Relaxed crystal structures

Mg5Ti2Si2C (P-3m1), relaxed in r2SCAN:
{"group": "P-3m1", "cell": {"a": 3.091, "c": 21.16}, "sites": [["C", "1a", 0, 0, 0], ["Ti", "2d", "1/3", "2/3", 0.0553], ["Si", "2d", "2/3", "1/3", 0.1492], ["Mg", "2d", "1/3", "2/3", 0.2506], ["Mg", "2d", "2/3", "1/3", 0.3747], ["Mg", "1b", 0, 0, 0.5]]}

Ca2PdSiC6 (P-6m2), relaxed in PBEsol:
{"group": "P-6m2", "cell": {"a": 4.289, "c": 8.399}, "sites": [["Ca", "2g", 0, 0, 0.2821], ["Pd", "1d", "1/3", "2/3", 0.5], ["Si", "1f", "2/3", "1/3", 0.5], ["C", "6l", 0.3332, -0.0001, 0]]}

Ba2PdSiC6 (P-6m2), relaxed in r2SCAN:
{"group": "P-6m2", "cell": {"a": 4.324, "c": 10.039}, "sites": [["Ba", "2g", 0, 0, 0.2761], ["Pd", "1d", "1/3", "2/3", 0.5], ["Si", "1f", "2/3", "1/3", 0.5], ["C", "6l", 0.3333, 0, 0]]}

Sr2IrSiC6 (P-6m2), relaxed in PBEsol:
{"group": "P-6m2", "cell": {"a": 4.281, "c": 9.164}, "sites": [["Sr", "2g", 0, 0, 0.2803], ["Ir", "1d", "1/3", "2/3", 0.5], ["Si", "1f", "2/3", "1/3", 0.5], ["C", "6l", 0.3333, -0.0001, 0]]}

Ba2IrSiC6 (P-6m2), relaxed in r2SCAN:
{"group": "P-6m2", "cell": {"a": 4.293, "c": 10.095}, "sites": [["Ba", "2g", 0, 0, 0.2754], ["Ir", "1d", "1/3", "2/3", 0.5], ["Si", "1f", "2/3", "1/3", 0.5], ["C", "6l", 0.3332, -0.0001, 0]]}

YRu2SiC (Cmcm), relaxed in PBEsol:
{"group": "Cmcm", "cell": {"a": 3.773, "b": 10.998, "c": 7.077}, "sites": [["Y", "4c", 0, 0.5478, 0.25], ["Ru", "8f", 0, 0.8357, 0.0574], ["Si", "4c", 0, 0.269, 0.25], ["C", "4a", 0, 0, 0]]}

Sr2IrSiC6 (P-6m2), relaxed in r2SCAN:
{"group": "P-6m2", "cell": {"a": 4.285, "c": 9.318}, "sites": [["Sr", "2g", 0, 0, 0.2799], ["Ir", "1d", "1/3", "2/3", 0.5], ["Si", "1f", "2/3", "1/3", 0.5], ["C", "6l", 0.3333, 0, 0]]}
